Relaxed structures from a DFT study of Me-amd adsorbed on Al-terminated θ-CuAl2(001) precovered with 10.9 Al per nm²

They can include metastable forms and reference structures, such as a clean host or a free molecule. Learned potentials proposed many of the starting structures, and made any amorphous part.

A slab (Al80C4Cu24H9N2), relaxed in rev-vdW-DF2 with the first 48 atoms held:
119
Lattice="12.0884 0 0 0 12.0884 0 0 0 27.5" pbc="T T F"
Al 3.979 0.957 6
Al 10.023 0.957 6
Al 0.957 2.065 6
Al 7.001 2.065 6
Al 5.088 3.979 6
Al 11.132 3.979 6
Al 2.065 5.088 6
Al 8.11 5.088 6
Al 3.979 7.001 6
Al 10.023 7.001 6
Al 0.957 8.11 6
Al 7.001 8.11 6
Al 5.088 10.023 6
Al 11.132 10.023 6
Al 2.065 11.132 6
Al 8.11 11.132 6
Cu 0 0 7.218
Cu 6.044 0 7.218
Cu 3.022 3.022 7.218
Cu 9.066 3.022 7.218
Cu 0 6.044 7.218
Cu 6.044 6.044 7.218
Cu 3.022 9.066 7.218
Cu 9.066 9.066 7.218
Al 2.065 0.957 8.435
Al 8.11 0.957 8.435
Al 5.088 2.065 8.435
Al 11.132 2.065 8.435
Al 0.957 3.979 8.435
Al 7.001 3.979 8.435
Al 3.979 5.088 8.435
Al 10.023 5.088 8.435
Al 2.065 7.001 8.435
Al 8.11 7.001 8.435
Al 5.088 8.11 8.435
Al 11.132 8.11 8.435
Al 0.957 10.023 8.435
Al 7.001 10.023 8.435
Al 3.979 11.132 8.435
Al 10.023 11.132 8.435
Cu 0 0 9.653
Cu 6.044 0 9.653
Cu 3.022 3.022 9.653
Cu 9.066 3.022 9.653
Cu 0 6.044 9.653
Cu 6.044 6.044 9.653
Cu 3.022 9.066 9.653
Cu 9.066 9.066 9.653
Al 3.978 1.009 10.801
Al 0.938 2.092 10.783
Al 6.977 2.061 10.845
Al 11.146 3.957 10.812
Al 8.13 5.089 10.806
Al 3.966 6.989 10.818
Al 10.054 7.014 10.833
Al 0.994 8.066 10.84
Al 6.987 8.101 10.793
Al 5.08 10.003 10.795
Al 11.13 9.987 10.794
Al 2.053 11.16 10.757
Al 8.133 11.162 10.831
Al 10.03 0.974 10.882
Al 5.057 4.01 10.867
Al 2.061 5.098 10.884
Cu 3.013 3.091 12.105
Cu 6.057 6.045 12.115
Cu 0.053 6.065 12.118
Cu 3.024 9.087 12.112
Cu 9.048 9.066 12.126
Cu 6.005 12.07 12.128
Cu 12.043 12.074 12.102
Cu 9.045 2.977 12.153
Al 0.848 9.887 12.931
Al 3.745 11.308 12.924
Al 10.113 5.06 13.049
Al 8.198 6.921 13.03
Al 6.834 9.882 12.994
Al 1.917 1.138 13.118
Al 6.913 3.905 13.069
Al 5 2.004 13.236
Al 4.938 7.961 13.22
Al 9.985 11.12 13.184
Al 8.018 0.89 13.276
Al 11.177 2.066 13.295
Al 0.931 3.96 13.316
Al 3.953 5.167 13.291
Al 11 8.034 13.319
Al 2.097 7.085 13.368
Al 5.725 11.723 14.744
Al 0.235 11.8 14.709
Al 2.955 3.011 14.84
Al 9.068 3.191 14.758
Al 0.006 5.989 14.806
Al 6.304 6.185 14.841
Al 8.801 9.151 14.765
Al 3.287 9.451 14.879
Al 9.858 0.65 15.346
Al 0.764 8.72 15.328
Al 2.99 0.205 15.379
Al 5.503 3.704 15.394
Al 9.084 5.841 15.387
Al 6.057 8.999 15.436
Al 7.071 1.679 15.814
Al 10.587 7.847 16.214
N 9.657 0.292 17.23
H 11.752 0.362 17.366
N 7.402 0.817 17.509
C 8.521 0.24 17.948
H 5.4 1.331 17.853
C 10.906 12.016 17.918
H 11.068 10.924 17.952
C 6.178 0.706 18.314
H 5.793 11.761 18.341
H 10.937 0.335 18.939
H 6.331 1.066 19.343
H 9.308 10.859 19.327
C 8.508 11.603 19.27
H 7.551 11.088 19.415
H 8.634 0.219 20.109

A slab (Al80C4Cu24H9N2), relaxed in rev-vdW-DF2 with the first 48 atoms held:
119
Lattice="12.0884 0 0 0 12.0884 0 0 0 27.5" pbc="T T F"
Al 3.979 0.957 6
Al 10.023 0.957 6
Al 0.957 2.065 6
Al 7.001 2.065 6
Al 5.088 3.979 6
Al 11.132 3.979 6
Al 2.065 5.088 6
Al 8.11 5.088 6
Al 3.979 7.001 6
Al 10.023 7.001 6
Al 0.957 8.11 6
Al 7.001 8.11 6
Al 5.088 10.023 6
Al 11.132 10.023 6
Al 2.065 11.132 6
Al 8.11 11.132 6
Cu 0 0 7.218
Cu 6.044 0 7.218
Cu 3.022 3.022 7.218
Cu 9.066 3.022 7.218
Cu 0 6.044 7.218
Cu 6.044 6.044 7.218
Cu 3.022 9.066 7.218
Cu 9.066 9.066 7.218
Al 2.065 0.957 8.435
Al 8.11 0.957 8.435
Al 5.088 2.065 8.435
Al 11.132 2.065 8.435
Al 0.957 3.979 8.435
Al 7.001 3.979 8.435
Al 3.979 5.088 8.435
Al 10.023 5.088 8.435
Al 2.065 7.001 8.435
Al 8.11 7.001 8.435
Al 5.088 8.11 8.435
Al 11.132 8.11 8.435
Al 0.957 10.023 8.435
Al 7.001 10.023 8.435
Al 3.979 11.132 8.435
Al 10.023 11.132 8.435
Cu 0 0 9.653
Cu 6.044 0 9.653
Cu 3.022 3.022 9.653
Cu 9.066 3.022 9.653
Cu 0 6.044 9.653
Cu 6.044 6.044 9.653
Cu 3.022 9.066 9.653
Cu 9.066 9.066 9.653
Al 3.977 1.008 10.801
Al 0.938 2.091 10.783
Al 6.976 2.061 10.846
Al 11.145 3.957 10.812
Al 8.129 5.088 10.807
Al 3.966 6.988 10.818
Al 10.053 7.013 10.832
Al 0.993 8.067 10.841
Al 6.986 8.101 10.793
Al 5.08 10.002 10.795
Al 11.131 9.986 10.795
Al 2.052 11.159 10.758
Al 8.133 11.161 10.831
Al 10.029 0.973 10.881
Al 5.057 4.01 10.868
Al 2.061 5.098 10.883
Cu 3.012 3.09 12.105
Cu 6.057 6.045 12.115
Cu 0.053 6.064 12.117
Cu 3.023 9.086 12.113
Cu 9.048 9.065 12.125
Cu 6.003 12.07 12.126
Cu 12.041 12.073 12.102
Cu 9.045 2.975 12.154
Al 0.848 9.889 12.936
Al 3.744 11.307 12.923
Al 10.112 5.059 13.049
Al 8.199 6.92 13.03
Al 6.835 9.883 12.993
Al 1.916 1.137 13.117
Al 6.915 3.906 13.072
Al 5.001 2.006 13.236
Al 4.938 7.963 13.219
Al 9.983 11.119 13.183
Al 8.016 0.889 13.275
Al 11.176 2.064 13.294
Al 0.931 3.958 13.314
Al 3.953 5.166 13.29
Al 11.002 8.034 13.317
Al 2.098 7.082 13.367
Al 5.724 11.724 14.741
Al 0.231 11.806 14.71
Al 2.953 3.009 14.839
Al 9.074 3.186 14.76
Al 0.006 5.986 14.803
Al 6.304 6.189 14.841
Al 8.802 9.148 14.764
Al 3.286 9.451 14.88
Al 9.848 0.639 15.349
Al 0.765 8.713 15.328
Al 2.987 0.203 15.379
Al 5.495 3.712 15.394
Al 9.081 5.836 15.387
Al 6.058 9.002 15.435
Al 7.063 1.689 15.807
Al 10.587 7.841 16.21
N 9.62 0.241 17.223
H 11.715 0.247 17.379
N 7.375 0.815 17.499
H 5.388 1.379 17.85
C 8.476 0.199 17.931
H 10.981 10.815 17.919
C 10.852 11.911 17.913
C 6.146 0.719 18.297
H 5.729 11.786 18.297
H 10.885 0.203 18.944
C 8.43 11.526 19.232
H 6.306 1.048 19.336
H 9.221 10.774 19.287
H 7.465 11.016 19.339
H 8.54 0.117 20.094

A slab (Al80C4Cu24H9N2), relaxed in rev-vdW-DF2 with the first 48 atoms held:
119
Lattice="12.0884 0 0 0 12.0884 0 0 0 27.5" pbc="T T F"
Al 3.979 0.957 6
Al 10.023 0.957 6
Al 0.957 2.065 6
Al 7.001 2.065 6
Al 5.088 3.979 6
Al 11.132 3.979 6
Al 2.065 5.088 6
Al 8.11 5.088 6
Al 3.979 7.001 6
Al 10.023 7.001 6
Al 0.957 8.11 6
Al 7.001 8.11 6
Al 5.088 10.023 6
Al 11.132 10.023 6
Al 2.065 11.132 6
Al 8.11 11.132 6
Cu 0 0 7.218
Cu 6.044 0 7.218
Cu 3.022 3.022 7.218
Cu 9.066 3.022 7.218
Cu 0 6.044 7.218
Cu 6.044 6.044 7.218
Cu 3.022 9.066 7.218
Cu 9.066 9.066 7.218
Al 2.065 0.957 8.435
Al 8.11 0.957 8.435
Al 5.088 2.065 8.435
Al 11.132 2.065 8.435
Al 0.957 3.979 8.435
Al 7.001 3.979 8.435
Al 3.979 5.088 8.435
Al 10.023 5.088 8.435
Al 2.065 7.001 8.435
Al 8.11 7.001 8.435
Al 5.088 8.11 8.435
Al 11.132 8.11 8.435
Al 0.957 10.023 8.435
Al 7.001 10.023 8.435
Al 3.979 11.132 8.435
Al 10.023 11.132 8.435
Cu 0 0 9.653
Cu 6.044 0 9.653
Cu 3.022 3.022 9.653
Cu 9.066 3.022 9.653
Cu 0 6.044 9.653
Cu 6.044 6.044 9.653
Cu 3.022 9.066 9.653
Cu 9.066 9.066 9.653
Al 3.977 1.004 10.8
Al 0.938 2.091 10.78
Al 6.974 2.063 10.843
Al 11.145 3.955 10.81
Al 8.128 5.087 10.806
Al 3.967 6.99 10.818
Al 10.053 7.012 10.83
Al 6.987 8.101 10.794
Al 5.08 10.002 10.796
Al 11.134 9.986 10.8
Al 2.049 11.153 10.765
Al 8.132 11.158 10.83
Al 10.027 0.969 10.874
Al 5.059 4.012 10.868
Al 2.063 5.098 10.88
Al 0.992 8.07 10.851
Cu 3.016 3.09 12.101
Cu 6.06 6.048 12.113
Cu 0.051 6.058 12.112
Cu 3.018 9.084 12.117
Cu 9.052 9.064 12.127
Cu 6.005 12.069 12.129
Cu 12.04 12.075 12.102
Cu 9.045 2.971 12.151
Al 3.756 11.298 12.93
Al 10.107 5.055 13.043
Al 8.203 6.918 13.032
Al 0.854 9.904 12.971
Al 6.839 9.886 12.997
Al 1.937 1.126 13.097
Al 6.925 3.909 13.076
Al 5.01 2.01 13.231
Al 4.942 7.968 13.215
Al 9.992 11.113 13.188
Al 8.023 0.883 13.261
Al 11.177 2.065 13.279
Al 0.938 3.953 13.305
Al 3.963 5.159 13.291
Al 11.015 8.034 13.308
Al 2.104 7.065 13.356
Al 0.223 11.873 14.708
Al 2.952 2.998 14.835
Al 9.094 3.161 14.759
Al 0.004 5.966 14.788
Al 6.303 6.198 14.839
Al 8.807 9.143 14.762
Al 5.727 11.722 14.759
Al 3.286 9.445 14.885
Al 0.784 8.648 15.333
Al 2.978 0.198 15.379
Al 9.801 0.591 15.371
Al 5.485 3.727 15.383
Al 9.071 5.807 15.386
Al 6.062 9.002 15.437
Al 7.048 1.704 15.792
Al 10.587 7.81 16.188
H 11.367 11.223 17.069
N 9.495 0.082 17.22
N 7.356 0.97 17.546
H 5.362 1.562 17.795
C 10.609 11.432 17.835
C 8.414 0.295 17.995
H 10.289 10.459 18.24
C 6.15 1.068 18.382
H 11.099 12.016 18.632
H 5.769 0.077 18.674
H 6.319 1.68 19.283
H 8.284 10.719 19.345
C 8.407 11.813 19.39
H 9.358 12.01 19.9
H 7.599 0.132 20

A slab (Al80C4Cu24H9N2), relaxed in rev-vdW-DF2 with the first 48 atoms held:
119
Lattice="12.0884 0 0 0 12.0884 0 0 0 27.5" pbc="T T F"
Al 3.979 0.957 6
Al 10.023 0.957 6
Al 0.957 2.065 6
Al 7.001 2.065 6
Al 5.088 3.979 6
Al 11.132 3.979 6
Al 2.065 5.088 6
Al 8.11 5.088 6
Al 3.979 7.001 6
Al 10.023 7.001 6
Al 0.957 8.11 6
Al 7.001 8.11 6
Al 5.088 10.023 6
Al 11.132 10.023 6
Al 2.065 11.132 6
Al 8.11 11.132 6
Cu 0 0 7.218
Cu 6.044 0 7.218
Cu 3.022 3.022 7.218
Cu 9.066 3.022 7.218
Cu 0 6.044 7.218
Cu 6.044 6.044 7.218
Cu 3.022 9.066 7.218
Cu 9.066 9.066 7.218
Al 2.065 0.957 8.435
Al 8.11 0.957 8.435
Al 5.088 2.065 8.435
Al 11.132 2.065 8.435
Al 0.957 3.979 8.435
Al 7.001 3.979 8.435
Al 3.979 5.088 8.435
Al 10.023 5.088 8.435
Al 2.065 7.001 8.435
Al 8.11 7.001 8.435
Al 5.088 8.11 8.435
Al 11.132 8.11 8.435
Al 0.957 10.023 8.435
Al 7.001 10.023 8.435
Al 3.979 11.132 8.435
Al 10.023 11.132 8.435
Cu 0 0 9.653
Cu 6.044 0 9.653
Cu 3.022 3.022 9.653
Cu 9.066 3.022 9.653
Cu 0 6.044 9.653
Cu 6.044 6.044 9.653
Cu 3.022 9.066 9.653
Cu 9.066 9.066 9.653
Al 3.977 1.004 10.802
Al 0.939 2.089 10.78
Al 6.973 2.064 10.841
Al 11.146 3.955 10.808
Al 8.128 5.088 10.805
Al 3.967 6.991 10.818
Al 10.054 7.012 10.83
Al 6.987 8.103 10.794
Al 5.08 10.003 10.798
Al 11.134 9.986 10.801
Al 2.049 11.153 10.768
Al 8.132 11.158 10.831
Al 10.027 0.968 10.873
Al 5.058 4.013 10.868
Al 2.064 5.099 10.879
Al 0.992 8.071 10.852
Cu 9.045 2.972 12.148
Cu 3.015 3.09 12.1
Cu 6.061 6.049 12.112
Cu 0.053 6.058 12.11
Cu 3.018 9.086 12.118
Cu 9.053 9.064 12.127
Cu 6.006 12.071 12.132
Cu 12.04 12.075 12.103
Al 3.76 11.297 12.935
Al 10.11 5.056 13.042
Al 8.205 6.918 13.029
Al 0.855 9.909 12.977
Al 6.841 9.889 13
Al 1.939 1.123 13.097
Al 6.922 3.908 13.074
Al 5.007 2.009 13.233
Al 4.944 7.97 13.212
Al 9.994 11.111 13.192
Al 8.025 0.886 13.257
Al 11.176 2.065 13.276
Al 0.936 3.95 13.298
Al 3.965 5.159 13.288
Al 11.019 8.034 13.306
Al 2.107 7.065 13.354
Al 0.224 11.88 14.716
Al 2.946 3.001 14.833
Al 9.094 3.162 14.752
Al 0.009 5.962 14.784
Al 6.303 6.2 14.835
Al 8.81 9.137 14.761
Al 5.731 11.72 14.773
Al 3.288 9.444 14.888
Al 0.787 8.643 15.333
Al 2.981 0.201 15.382
Al 9.796 0.595 15.365
Al 5.475 3.736 15.378
Al 9.065 5.803 15.384
Al 6.063 8.997 15.437
Al 7.04 1.716 15.788
Al 10.591 7.796 16.183
H 11.225 11.029 17.002
N 9.482 0.097 17.213
N 7.391 1.081 17.572
C 10.559 11.375 17.803
H 5.419 1.723 17.867
C 8.449 0.407 18.02
H 10.17 10.475 18.304
C 6.235 1.282 18.458
H 11.173 11.953 18.515
H 5.865 0.332 18.873
H 6.458 1.982 19.28
H 8.228 10.974 19.526
C 8.492 12.043 19.458
H 9.499 0.068 19.877
H 7.793 0.514 20.083

A slab (Al80C4Cu24H9N2), relaxed in rev-vdW-DF2 with the first 48 atoms held:
119
Lattice="12.0884 0 0 0 12.0884 0 0 0 27.5" pbc="T T F"
Al 3.979 0.957 6
Al 10.023 0.957 6
Al 0.957 2.065 6
Al 7.001 2.065 6
Al 5.088 3.979 6
Al 11.132 3.979 6
Al 2.065 5.088 6
Al 8.11 5.088 6
Al 3.979 7.001 6
Al 10.023 7.001 6
Al 0.957 8.11 6
Al 7.001 8.11 6
Al 5.088 10.023 6
Al 11.132 10.023 6
Al 2.065 11.132 6
Al 8.11 11.132 6
Cu 0 0 7.218
Cu 6.044 0 7.218
Cu 3.022 3.022 7.218
Cu 9.066 3.022 7.218
Cu 0 6.044 7.218
Cu 6.044 6.044 7.218
Cu 3.022 9.066 7.218
Cu 9.066 9.066 7.218
Al 2.065 0.957 8.435
Al 8.11 0.957 8.435
Al 5.088 2.065 8.435
Al 11.132 2.065 8.435
Al 0.957 3.979 8.435
Al 7.001 3.979 8.435
Al 3.979 5.088 8.435
Al 10.023 5.088 8.435
Al 2.065 7.001 8.435
Al 8.11 7.001 8.435
Al 5.088 8.11 8.435
Al 11.132 8.11 8.435
Al 0.957 10.023 8.435
Al 7.001 10.023 8.435
Al 3.979 11.132 8.435
Al 10.023 11.132 8.435
Cu 0 0 9.653
Cu 6.044 0 9.653
Cu 3.022 3.022 9.653
Cu 9.066 3.022 9.653
Cu 0 6.044 9.653
Cu 6.044 6.044 9.653
Cu 3.022 9.066 9.653
Cu 9.066 9.066 9.653
Al 3.981 0.991 10.806
Al 10.037 0.998 10.845
Al 0.952 2.086 10.793
Al 6.973 2.067 10.838
Al 11.154 3.961 10.832
Al 8.131 5.103 10.825
Al 3.964 6.976 10.817
Al 10.037 7.008 10.842
Al 7.007 8.085 10.826
Al 5.073 9.989 10.795
Al 11.153 9.973 10.782
Al 2.058 11.154 10.765
Al 8.116 11.161 10.82
Al 5.066 4.012 10.866
Al 2.058 5.077 10.894
Al 0.987 8.062 10.869
Cu 12.065 0.009 12.092
Cu 9.071 3.004 12.109
Cu 3.048 3.06 12.12
Cu 0.029 6.037 12.086
Cu 6.076 6.034 12.129
Cu 2.988 9.07 12.143
Cu 5.998 12.04 12.125
Cu 9.055 9.098 12.155
Al 6.809 9.858 12.993
Al 0.862 9.992 12.995
Al 9.974 11.231 13.023
Al 3.759 11.288 12.956
Al 1.92 1.113 13.142
Al 6.976 3.909 13.091
Al 10.078 5.085 13.095
Al 7.981 0.955 13.215
Al 5.067 1.972 13.23
Al 8.181 7.004 13.174
Al 4.916 7.954 13.206
Al 11.078 8.057 13.217
Al 11.18 2.051 13.27
Al 0.977 3.952 13.323
Al 3.983 5.125 13.305
Al 2.099 6.969 13.312
Al 9.139 2.999 14.723
Al 3.041 2.954 14.822
Al 0.019 5.904 14.812
Al 6.176 6.137 14.842
Al 5.729 11.664 14.823
Al 0.13 11.924 14.801
Al 3.322 9.462 14.942
Al 8.774 9.618 14.86
Al 0.822 8.541 15.17
Al 2.938 0.168 15.421
Al 9.572 0.266 15.437
Al 5.609 3.579 15.425
Al 8.818 5.519 15.445
Al 6.056 8.914 15.437
Al 10.202 7.67 15.759
Al 7.19 1.49 15.88
H 0.504 3.79 16.675
N 0.35 5.867 16.808
N 11.885 8.114 16.944
H 11.234 10.091 17.221
C 0.728 4.582 17.403
C 0.299 6.955 17.542
H 1.808 4.535 17.62
C 11.731 9.308 17.811
H 0.617 9.704 18.141
H 0.158 4.381 18.323
H 11.105 9.09 18.689
C 0.72 6.988 18.978
H 1.33 6.118 19.236
H 1.295 7.898 19.192
H 11.924 6.999 19.638
